Relaxed surfaces of BaTiN2 (Pbca)

Miller indices refer to the conventional cell with roughly a = 5.8 Å, b = 11.6 Å, c = 16.3 Å. A slab's termination, or an adsorbate's site, needn't be the most stable one. Unless it was free, the lattice is the bulk crystal's, which may come from another functional.

A (101) slab (32 Ba, 64 N and 32 Ti atoms), relaxed in RPBE with the first 89 atoms held:
128
Lattice="11.7885 0 0 0 17.4614 0 0 0 26.562" pbc="T T F"
Ba 2.977 1.089 6.741
Ti 0.299 3.44 6.843
Ti 6.037 3.483 7.039
N 2.067 3.792 7.087
N 7.876 3.855 7.23
N 2.627 14.359 7.166
N 11.757 1.678 7.318
Ba 6.039 13.855 7.286
N 5.162 5.011 7.443
Ba 2.863 11.728 7.432
Ti 9.047 5.296 7.508
Ba 0.164 13.991 7.533
N 10.862 4.722 7.633
N 2.959 7.098 7.63
N 6.068 11.231 7.636
Ti 3.26 5.279 7.888
Ba 0.345 7.445 7.925
Ba 5.809 7.561 7.895
Ba 8.604 10.185 7.985
Ti 9.014 15.991 8.045
N 5.461 2.025 8.111
N 0.382 10.138 8.05
N 4.916 16.38 8.076
N 8.485 14.237 8.318
Ti 3.158 15.629 8.472
N 8.501 6.588 8.671
N 10.732 16.336 8.719
N 7.84 17.272 8.698
Ti 0.176 0.445 8.821
Ba 9.126 2.181 8.759
N 1.963 17.279 8.759
Ti 5.921 0.258 8.923
Ti 5.781 11.1 9.495
Ba 2.831 8.943 9.58
Ti 11.722 11.025 9.622
N 9.806 11.626 9.672
N 1.058 12.618 9.729
N 3.319 4.992 9.765
N 3.955 11.544 9.891
N 6.167 9.269 10.05
Ti 8.662 13.128 9.993
Ba 3.049 2.173 10.128
N 3.319 14.733 10.127
Ba 11.756 4.263 10.25
Ba 5.862 4.237 10.322
N 11.516 1.523 10.403
N 6.952 12.347 10.486
Ti 2.768 12.909 10.606
Ti 8.662 6.316 10.681
N 1.058 6.878 10.801
N 5.622 0.239 10.884
Ba 5.862 14.961 11.037
Ba 11.756 14.987 10.965
N 9.214 4.491 11.16
N 0.272 9.955 11.237
Ba 8.943 17.051 11.159
Ti 2.768 6.096 11.294
N 9.849 7.681 11.396
N 9.214 14.232 11.522
N 6.952 6.606 11.558
N 3.955 7.604 11.61
Ti 5.807 8.183 11.613
Ti 11.701 8.129 11.761
Ba 8.74 10.282 11.862
Ba 3.049 16.678 12.2
Ti 0.088 1.369 12.301
Ti 5.982 1.316 12.449
N 7.834 1.894 12.452
N 4.836 2.892 12.504
N 2.575 12.727 12.54
N 1.94 1.818 12.666
Ti 9.021 3.402 12.768
N 11.516 17.005 12.825
N 2.575 5.007 12.902
Ba 2.846 9.908 12.903
Ba 5.927 11.999 13.025
Ba 0.033 11.973 13.097
N 6.167 9.259 13.178
N 10.73 2.621 13.261
Ti 3.126 3.183 13.381
Ti 9.021 14.051 13.456
N 4.836 14.613 13.576
Ba 5.927 5.261 13.739
N 0.272 7.975 13.659
Ba 0.033 5.235 13.812
Ba 8.74 7.325 13.934
N 8.469 12.227 13.935
N 5.622 0.229 14.012
Ti 3.126 13.831 14.069
N 7.919 15.472 14.102
N 8.546 4.677 14.157
N 10.773 14.255 14.283
N 1.994 15.347 14.394
Ti 0.059 15.901 14.429
Ba 9.009 0.534 14.46
Ti 6.071 15.856 14.528
Ti 5.866 9.246 15.135
Ti 11.63 9.057 15.248
Ba 2.677 7.321 15.332
N 9.854 9.713 15.344
N 1.069 10.625 15.341
N 3.272 2.888 15.397
N 3.955 9.699 15.367
Ti 8.631 11.344 15.593
N 3.315 12.733 15.746
Ti 8.57 4.292 16.047
N 6.305 7.484 15.959
N 6.885 10.568 15.996
Ti 2.781 10.98 16.018
Ba 3.288 16.806 15.993
N 11.333 16.789 15.978
Ba 6.052 1.96 16.139
Ba 11.483 2.049 16.07
N 8.866 2.479 16.314
N 0.932 4.784 16.435
N 5.866 15.712 16.39
Ti 2.745 4.195 16.55
N 6.663 4.508 16.481
Ba 11.601 12.958 16.529
Ba 8.892 15.246 16.647
N 3.943 5.614 16.839
N 0.094 7.827 16.75
Ba 5.771 13.079 16.779
N 9.716 5.772 16.898
N 9.126 12.625 16.902
Ti 5.781 6.003 17.003
Ti 11.491 6.08 17.201
Ba 8.785 8.448 17.316

A (101) slab with H added as an adsorbate (32 Ba, 1 H, 64 N and 32 Ti atoms, net moment 0.9 μB), relaxed in RPBE with the first 89 atoms held:
129
Lattice="11.7885 0 0 0 17.4614 0 0 0 26.562" pbc="T T F"
Ba 2.977 1.089 6.741
Ti 0.299 3.44 6.843
Ti 6.037 3.483 7.039
N 2.067 3.792 7.087
N 7.876 3.855 7.23
N 2.627 14.359 7.166
N 11.757 1.678 7.318
Ba 6.039 13.855 7.286
N 5.162 5.011 7.443
Ba 2.863 11.728 7.432
Ti 9.047 5.296 7.508
Ba 0.164 13.991 7.533
N 10.862 4.722 7.633
N 2.959 7.098 7.63
N 6.068 11.231 7.636
Ti 3.26 5.279 7.888
Ba 0.345 7.445 7.925
Ba 5.809 7.561 7.895
Ba 8.604 10.185 7.985
Ti 9.014 15.991 8.045
N 5.461 2.025 8.111
N 0.382 10.138 8.05
N 4.916 16.38 8.076
N 8.485 14.237 8.318
Ti 3.158 15.629 8.472
N 8.501 6.588 8.671
N 10.732 16.336 8.719
N 7.84 17.272 8.698
Ti 0.176 0.445 8.821
Ba 9.126 2.181 8.759
N 1.963 17.279 8.759
Ti 5.921 0.258 8.923
Ti 5.781 11.1 9.495
Ba 2.831 8.943 9.58
Ti 11.722 11.025 9.622
N 9.806 11.626 9.672
N 1.058 12.618 9.729
N 3.319 4.992 9.765
N 3.955 11.544 9.891
N 6.167 9.269 10.05
Ti 8.662 13.128 9.993
Ba 3.049 2.173 10.128
N 3.319 14.733 10.127
Ba 11.756 4.263 10.25
Ba 5.862 4.237 10.322
N 11.516 1.523 10.403
N 6.952 12.347 10.486
Ti 2.768 12.909 10.606
Ti 8.662 6.316 10.681
N 1.058 6.878 10.801
N 5.622 0.239 10.884
Ba 5.862 14.961 11.037
Ba 11.756 14.987 10.965
N 9.214 4.491 11.16
N 0.272 9.955 11.237
Ba 8.943 17.051 11.159
Ti 2.768 6.096 11.294
N 9.849 7.681 11.396
N 9.214 14.232 11.522
N 6.952 6.606 11.558
N 3.955 7.604 11.61
Ti 5.807 8.183 11.613
Ti 11.701 8.129 11.761
Ba 8.74 10.282 11.862
Ba 3.049 16.678 12.2
Ti 0.088 1.369 12.301
Ti 5.982 1.316 12.449
N 7.834 1.894 12.452
N 4.836 2.892 12.504
N 2.575 12.727 12.54
N 1.94 1.818 12.666
Ti 9.021 3.402 12.768
N 11.516 17.005 12.825
N 2.575 5.007 12.902
Ba 2.846 9.908 12.903
Ba 5.927 11.999 13.025
Ba 0.033 11.973 13.097
N 6.167 9.259 13.178
N 10.73 2.621 13.261
Ti 3.126 3.183 13.381
Ti 9.021 14.051 13.456
N 4.836 14.613 13.576
Ba 5.927 5.261 13.739
N 0.272 7.975 13.659
Ba 0.033 5.235 13.812
Ba 8.74 7.325 13.934
N 8.469 12.227 13.935
N 5.622 0.229 14.012
Ti 3.126 13.831 14.069
N 7.907 15.467 14.135
N 8.557 4.619 14.215
N 10.766 14.223 14.281
N 1.984 15.304 14.39
Ti 0.057 15.863 14.416
Ba 8.963 0.615 14.551
Ti 6.034 15.847 14.562
Ti 5.859 9.218 15.121
Ti 11.662 9.071 15.242
N 9.893 9.732 15.31
N 1.087 10.672 15.325
N 3.141 2.962 15.373
N 3.999 9.852 15.373
Ba 2.72 7.306 15.455
Ti 8.655 11.308 15.564
Ba 0.182 1.853 15.827
N 6.181 7.425 15.914
N 3.265 12.912 15.903
Ba 5.52 1.954 16.033
N 6.963 10.456 16.015
Ti 2.776 11.094 16.005
N 11.347 16.703 15.99
Ti 8.61 4.353 16.076
N 0.939 4.969 16.39
N 5.832 15.586 16.426
N 9.25 2.535 16.467
N 6.713 4.438 16.506
Ba 11.536 12.917 16.544
Ba 8.88 15.231 16.637
Ba 3.182 15.807 16.61
Ti 2.667 4.196 16.669
N 9.646 5.914 16.792
N 0.104 7.906 16.795
Ba 5.933 12.884 16.824
N 3.961 5.553 16.933
N 9.055 12.591 16.911
Ti 5.781 5.933 17.016
Ti 11.457 6.158 17.173
Ba 8.78 8.506 17.323
H 9.171 2.35 17.482

A (101) slab with H added as an adsorbate (32 Ba, 1 H, 64 N and 32 Ti atoms, net moment 1 μB), relaxed in RPBE with the first 89 atoms held:
129
Lattice="11.7885 0 0 0 17.4614 0 0 0 26.562" pbc="T T F"
Ba 2.977 1.089 6.741
Ti 0.299 3.44 6.843
Ti 6.037 3.483 7.039
N 2.067 3.792 7.087
N 7.876 3.855 7.23
N 2.627 14.359 7.166
N 11.757 1.678 7.318
Ba 6.039 13.855 7.286
N 5.162 5.011 7.443
Ba 2.863 11.728 7.432
Ti 9.047 5.296 7.508
Ba 0.164 13.991 7.533
N 10.862 4.722 7.633
N 2.959 7.098 7.63
N 6.068 11.231 7.636
Ti 3.26 5.279 7.888
Ba 0.345 7.445 7.925
Ba 5.809 7.561 7.895
Ba 8.604 10.185 7.985
Ti 9.014 15.991 8.045
N 5.461 2.025 8.111
N 0.382 10.138 8.05
N 4.916 16.38 8.076
N 8.485 14.237 8.318
Ti 3.158 15.629 8.472
N 8.501 6.588 8.671
N 10.732 16.336 8.719
N 7.84 17.272 8.698
Ti 0.176 0.445 8.821
Ba 9.126 2.181 8.759
N 1.963 17.279 8.759
Ti 5.921 0.258 8.923
Ti 5.781 11.1 9.495
Ba 2.831 8.943 9.58
Ti 11.722 11.025 9.622
N 9.806 11.626 9.672
N 1.058 12.618 9.729
N 3.319 4.992 9.765
N 3.955 11.544 9.891
N 6.167 9.269 10.05
Ti 8.662 13.128 9.993
Ba 3.049 2.173 10.128
N 3.319 14.733 10.127
Ba 11.756 4.263 10.25
Ba 5.862 4.237 10.322
N 11.516 1.523 10.403
N 6.952 12.347 10.486
Ti 2.768 12.909 10.606
Ti 8.662 6.316 10.681
N 1.058 6.878 10.801
N 5.622 0.239 10.884
Ba 5.862 14.961 11.037
Ba 11.756 14.987 10.965
N 9.214 4.491 11.16
N 0.272 9.955 11.237
Ba 8.943 17.051 11.159
Ti 2.768 6.096 11.294
N 9.849 7.681 11.396
N 9.214 14.232 11.522
N 6.952 6.606 11.558
N 3.955 7.604 11.61
Ti 5.807 8.183 11.613
Ti 11.701 8.129 11.761
Ba 8.74 10.282 11.862
Ba 3.049 16.678 12.2
Ti 0.088 1.369 12.301
Ti 5.982 1.316 12.449
N 7.834 1.894 12.452
N 4.836 2.892 12.504
N 2.575 12.727 12.54
N 1.94 1.818 12.666
Ti 9.021 3.402 12.768
N 11.516 17.005 12.825
N 2.575 5.007 12.902
Ba 2.846 9.908 12.903
Ba 5.927 11.999 13.025
Ba 0.033 11.973 13.097
N 6.167 9.259 13.178
N 10.73 2.621 13.261
Ti 3.126 3.183 13.381
Ti 9.021 14.051 13.456
N 4.836 14.613 13.576
Ba 5.927 5.261 13.739
N 0.272 7.975 13.659
Ba 0.033 5.235 13.812
Ba 8.74 7.325 13.934
N 8.469 12.227 13.935
N 5.622 0.229 14.012
Ti 3.126 13.831 14.069
N 7.836 15.464 14.031
N 8.546 4.672 14.166
N 1.955 15.335 14.295
N 10.689 14.321 14.423
Ti 0.077 15.915 14.403
Ba 9.01 0.564 14.472
Ti 6.034 15.871 14.512
Ti 5.844 9.227 15.128
Ti 11.618 9.043 15.243
Ba 2.681 7.217 15.263
N 9.828 9.686 15.329
N 1.031 10.636 15.333
N 3.236 2.861 15.367
N 3.932 9.664 15.363
Ti 8.618 11.304 15.582
N 3.311 12.688 15.729
Ba 2.561 0.005 15.82
N 11.771 17.002 15.936
N 6.284 7.484 15.961
N 6.844 10.594 15.973
Ti 2.754 10.945 16.01
Ti 8.522 4.286 16.054
Ba 5.954 2.015 16.211
Ba 11.331 2.255 16.321
N 8.764 2.459 16.335
N 0.942 4.819 16.391
N 6.633 4.519 16.466
N 6.19 15.602 16.485
Ti 2.723 4.123 16.616
Ba 11.597 12.88 16.554
Ba 8.887 15.135 16.634
N 3.932 5.576 16.807
N 0.019 7.829 16.754
Ba 5.77 12.836 16.837
N 9.753 5.656 16.949
N 9.089 12.568 16.922
Ti 5.734 5.998 17.011
Ti 11.522 6.054 17.222
H 5.584 15.986 17.23
Ba 8.848 8.359 17.328

A (101) slab (32 Ba, 64 N and 32 Ti atoms), relaxed in RPBE with the first 89 atoms held:
128
Lattice="11.7885 0 0 0 17.4614 0 0 0 26.562" pbc="T T F"
Ba 2.977 1.089 6.741
Ti 0.299 3.44 6.843
Ti 6.037 3.483 7.039
N 2.067 3.792 7.087
N 7.876 3.855 7.23
N 2.627 14.359 7.166
N 11.757 1.678 7.318
Ba 6.039 13.855 7.286
N 5.162 5.011 7.443
Ba 2.863 11.728 7.432
Ti 9.047 5.296 7.508
Ba 0.164 13.991 7.533
N 10.862 4.722 7.633
N 2.959 7.098 7.63
N 6.068 11.231 7.636
Ti 3.26 5.279 7.888
Ba 0.345 7.445 7.925
Ba 5.809 7.561 7.895
Ba 8.604 10.185 7.985
Ti 9.014 15.991 8.045
N 5.461 2.025 8.111
N 0.382 10.138 8.05
N 4.916 16.38 8.076
N 8.485 14.237 8.318
Ti 3.158 15.629 8.472
N 8.501 6.588 8.671
N 10.732 16.336 8.719
N 7.84 17.272 8.698
Ti 0.176 0.445 8.821
Ba 9.126 2.181 8.759
N 1.963 17.279 8.759
Ti 5.921 0.258 8.923
Ti 5.781 11.1 9.495
Ba 2.831 8.943 9.58
Ti 11.722 11.025 9.622
N 9.806 11.626 9.672
N 1.058 12.618 9.729
N 3.319 4.992 9.765
N 3.955 11.544 9.891
N 6.167 9.269 10.05
Ti 8.662 13.128 9.993
Ba 3.049 2.173 10.128
N 3.319 14.733 10.127
Ba 11.756 4.263 10.25
Ba 5.862 4.237 10.322
N 11.516 1.523 10.403
N 6.952 12.347 10.486
Ti 2.768 12.909 10.606
Ti 8.662 6.316 10.681
N 1.058 6.878 10.801
N 5.622 0.239 10.884
Ba 5.862 14.961 11.037
Ba 11.756 14.987 10.965
N 9.214 4.491 11.16
N 0.272 9.955 11.237
Ba 8.943 17.051 11.159
Ti 2.768 6.096 11.294
N 9.849 7.681 11.396
N 9.214 14.232 11.522
N 6.952 6.606 11.558
N 3.955 7.604 11.61
Ti 5.807 8.183 11.613
Ti 11.701 8.129 11.761
Ba 8.74 10.282 11.862
Ba 3.049 16.678 12.2
Ti 0.088 1.369 12.301
Ti 5.982 1.316 12.449
N 7.834 1.894 12.452
N 4.836 2.892 12.504
N 2.575 12.727 12.54
N 1.94 1.818 12.666
Ti 9.021 3.402 12.768
N 11.516 17.005 12.825
N 2.575 5.007 12.902
Ba 2.846 9.908 12.903
Ba 5.927 11.999 13.025
Ba 0.033 11.973 13.097
N 6.167 9.259 13.178
N 10.73 2.621 13.261
Ti 3.126 3.183 13.381
Ti 9.021 14.051 13.456
N 4.836 14.613 13.576
Ba 5.927 5.261 13.739
N 0.272 7.975 13.659
Ba 0.033 5.235 13.812
Ba 8.74 7.325 13.934
N 8.469 12.227 13.935
N 5.622 0.229 14.012
Ti 3.126 13.831 14.069
N 7.891 15.444 14.143
N 8.54 4.672 14.151
N 10.767 14.24 14.278
N 1.978 15.308 14.365
Ti 0.057 15.884 14.421
Ba 8.93 0.585 14.496
Ti 6.025 15.852 14.564
Ti 5.866 9.237 15.127
Ti 11.645 9.065 15.246
N 9.883 9.731 15.328
N 1.087 10.655 15.344
N 3.251 2.968 15.393
N 3.996 9.852 15.377
Ba 2.709 7.404 15.48
Ti 8.653 11.327 15.576
N 6.192 7.453 15.938
N 3.256 12.914 15.89
Ba 11.573 1.998 15.996
Ti 8.556 4.268 16.042
N 6.953 10.485 16.015
Ti 2.776 11.103 16.003
N 11.381 16.684 16.031
Ba 5.74 1.928 16.052
N 9 2.504 16.315
N 6.614 4.46 16.44
N 0.887 4.817 16.435
N 5.802 15.633 16.429
Ba 11.545 12.957 16.534
Ba 3.126 15.972 16.513
Ti 2.696 4.238 16.575
Ba 8.901 15.27 16.642
N 0.084 7.856 16.768
Ba 5.914 12.965 16.798
N 9.653 5.836 16.859
N 9.068 12.621 16.907
N 3.902 5.625 16.966
Ti 5.762 5.954 17.012
Ti 11.432 6.105 17.185
Ba 8.77 8.48 17.312
